Relaxed structures: Fm-3m PbSe(100) on Pnma BaCeO3(010)

2 cells of PbSe(100) on 1 of BaCeO3(010), with [010] along [100]; the film is strained by +1.4% and +1.0% in the plane and −0.1% along its normal. The learned potential PET-MAD placed the film on the substrate, for up to three pairs of terminations. DFT then relaxed up to 6 Å on each side of the interface, with the rest of the substrate held and the rest of the film rigid, and the same atoms of each slab alone.

The interface (10 Ba, 10 Ce, 30 O, 16 Pb and 16 Se atoms), relaxed in r2SCAN+rVV10:
82
Lattice="6.2092 0 0 0 6.2326 0 0 0 57.6" pbc="T T F"
Ba 5.971 3.268 6.84
O 3.321 3.578 6.799
O 0.221 5.765 6.798
Ba 2.868 6.078 6.842
O 4.304 1.198 8.552
O 1.199 1.917 8.553
Ce 6.197 0.03 8.895
Ce 3.092 3.086 8.895
O 5.048 4.304 9.158
O 1.945 5.045 9.16
O 6.076 0.482 11.118
O 2.976 2.635 11.118
Ba 0.153 3.139 11.149
Ba 3.259 6.213 11.152
O 4.842 4.493 12.955
O 1.737 4.856 12.955
Ce 0 0 13.328
Ce 3.105 3.116 13.328
O 4.472 1.377 13.701
O 1.368 1.74 13.701
Ba 2.965 0.041 15.52
Ba 6.07 3.075 15.52
O 3.206 3.612 15.52
O 0.101 5.737 15.52
O 4.472 1.377 17.338
O 1.368 1.74 17.338
Ce 0 0 17.711
Ce 3.105 3.116 17.711
O 4.842 4.493 18.084
O 1.737 4.856 18.084
O 6.108 0.496 19.902
O 3.003 2.62 19.902
Ba 0.14 3.158 19.902
Ba 3.244 6.191 19.902
O 4.842 4.493 21.72
O 1.737 4.856 21.72
Ce 0.018 0.011 22.082
Ce 3.116 3.107 22.084
O 1.359 1.753 22.385
O 4.473 1.373 22.467
Ba 3.055 0.021 24.322
Ba 0.03 3.107 24.329
O 2.906 3.541 24.308
O 0.141 5.797 24.306
O 4.709 1.667 26.026
O 1.611 1.428 26.129
Ce 6.144 0.002 26.432
Ce 3.076 3.125 26.438
O 4.391 4.88 26.438
O 1.162 4.334 26.795
Pb 0.267 3.447 28.827
Pb 3.22 6.227 29.411
Se 6.206 0.05 29.457
Se 3.105 3.112 29.458
Se 3.15 0.027 32.316
Pb 0.059 0.102 32.439
Se 0.043 3.152 32.42
Pb 3.16 3.167 32.433
Se 0.056 0.063 35.486
Pb 3.16 0.063 35.486
Pb 0.056 3.179 35.486
Se 3.16 3.179 35.486
Pb 0.056 0.063 38.555
Se 3.16 0.063 38.555
Se 0.056 3.179 38.555
Pb 3.16 3.179 38.555
Se 0.056 0.063 41.623
Pb 3.16 0.063 41.623
Pb 0.056 3.179 41.623
Se 3.16 3.179 41.623
Pb 0.056 0.063 44.692
Se 3.16 0.063 44.692
Se 0.056 3.179 44.692
Pb 3.16 3.179 44.692
Se 0.059 0.05 47.894
Pb 3.165 0.058 47.901
Pb 0.06 3.174 47.901
Se 3.164 3.166 47.894
Se 3.17 0.041 50.785
Pb 0.054 0.064 50.762
Se 0.065 3.157 50.785
Pb 3.158 3.181 50.762

The strained slab of Fm-3m PbSe(100) alone (16 Pb and 16 Se atoms), relaxed in r2SCAN+rVV10:
32
Lattice="6.2092 0 0 0 6.2326 0 0 0 34.56" pbc="T T F"
Se 0.073 0.034 6.587
Pb 3.209 0.189 6.644
Se 3.189 3.155 6.585
Pb 0.056 3.302 6.642
Pb 0.076 0.109 9.504
Se 3.184 0.077 9.527
Se 0.073 3.197 9.527
Pb 3.183 3.222 9.502
Se 0.077 0.094 12.677
Pb 3.181 0.094 12.677
Pb 0.077 3.21 12.677
Se 3.181 3.21 12.677
Pb 0.077 0.094 15.746
Se 3.181 0.094 15.746
Se 0.077 3.21 15.746
Pb 3.181 3.21 15.746
Se 0.077 0.094 18.814
Pb 3.181 0.094 18.814
Pb 0.077 3.21 18.814
Se 3.181 3.21 18.814
Pb 0.077 0.094 21.883
Se 3.181 0.094 21.883
Se 0.077 3.21 21.883
Pb 3.181 3.21 21.883
Se 0.08 0.081 25.085
Pb 3.186 0.089 25.092
Pb 0.081 3.205 25.092
Se 3.185 3.197 25.085
Pb 0.075 0.095 27.954
Se 3.191 0.072 27.977
Se 0.086 3.188 27.977
Pb 3.179 3.211 27.954

The interface (10 Ba, 10 Ce, 30 O, 16 Pb and 16 Se atoms), relaxed in r2SCAN+rVV10:
82
Lattice="6.2092 0 0 0 6.2326 0 0 0 57.6" pbc="T T F"
Ce 3.08 3.145 6.848
O 1.5 4.64 6.838
O 4.603 4.708 6.831
Ce 6.184 6.206 6.85
O 1.541 1.547 7.205
O 4.648 1.566 7.204
Ba 3.062 0.01 8.899
Ba 6.165 3.111 8.897
O 3.13 3.499 8.996
O 0.017 5.848 8.996
O 4.423 1.337 10.876
O 1.32 1.777 10.873
Ce 0 0 11.191
Ce 3.105 3.116 11.191
O 4.842 4.493 11.564
O 1.737 4.856 11.564
O 6.108 0.496 13.382
O 3.003 2.62 13.382
Ba 0.14 3.158 13.382
Ba 3.244 6.191 13.382
O 4.842 4.493 15.2
O 1.737 4.856 15.2
Ce 0 0 15.573
Ce 3.105 3.116 15.573
O 4.472 1.377 15.946
O 1.368 1.74 15.946
Ba 2.965 0.041 17.764
Ba 6.07 3.075 17.764
O 3.206 3.612 17.764
O 0.101 5.737 17.764
O 4.472 1.377 19.582
O 1.368 1.74 19.582
Ce 0 0 19.955
Ce 3.105 3.116 19.955
O 4.842 4.493 20.329
O 1.737 4.856 20.329
Ba 0.144 3.152 22.138
Ba 3.252 6.198 22.135
O 6.093 0.48 22.153
O 2.995 2.637 22.153
O 4.875 4.458 24.046
O 1.772 4.894 24.042
Ce 6.201 0.022 24.363
Ce 3.095 3.096 24.363
O 4.414 1.324 24.648
O 1.307 1.798 24.643
Ba 6.046 3.212 26.331
Ba 2.945 6.137 26.331
O 3.23 3.499 26.556
O 0.128 5.852 26.556
Pb 3.17 3.238 29.176
Pb 0.068 6.113 29.176
Se 0.156 3.133 29.433
Se 3.258 6.214 29.433
Se 3.22 3.123 32.345
Se 0.115 6.223 32.344
Pb 3.199 0.022 32.444
Pb 0.096 3.116 32.445
Pb 0.101 0.004 35.473
Se 3.206 0.004 35.473
Se 0.101 3.12 35.473
Pb 3.206 3.12 35.473
Se 0.101 0.004 38.542
Pb 3.206 0.004 38.542
Pb 0.101 3.12 38.542
Se 3.206 3.12 38.542
Pb 0.101 0.004 41.61
Se 3.206 0.004 41.61
Se 0.101 3.12 41.61
Pb 3.206 3.12 41.61
Se 0.101 0.004 44.679
Pb 3.206 0.004 44.679
Pb 0.101 3.12 44.679
Se 3.206 3.12 44.679
Se 0.105 3.107 47.881
Pb 3.211 3.115 47.888
Pb 0.106 6.231 47.888
Se 3.209 6.223 47.881
Pb 3.204 0.005 50.75
Pb 0.1 3.121 50.75
Se 3.216 3.098 50.773
Se 0.111 6.214 50.773
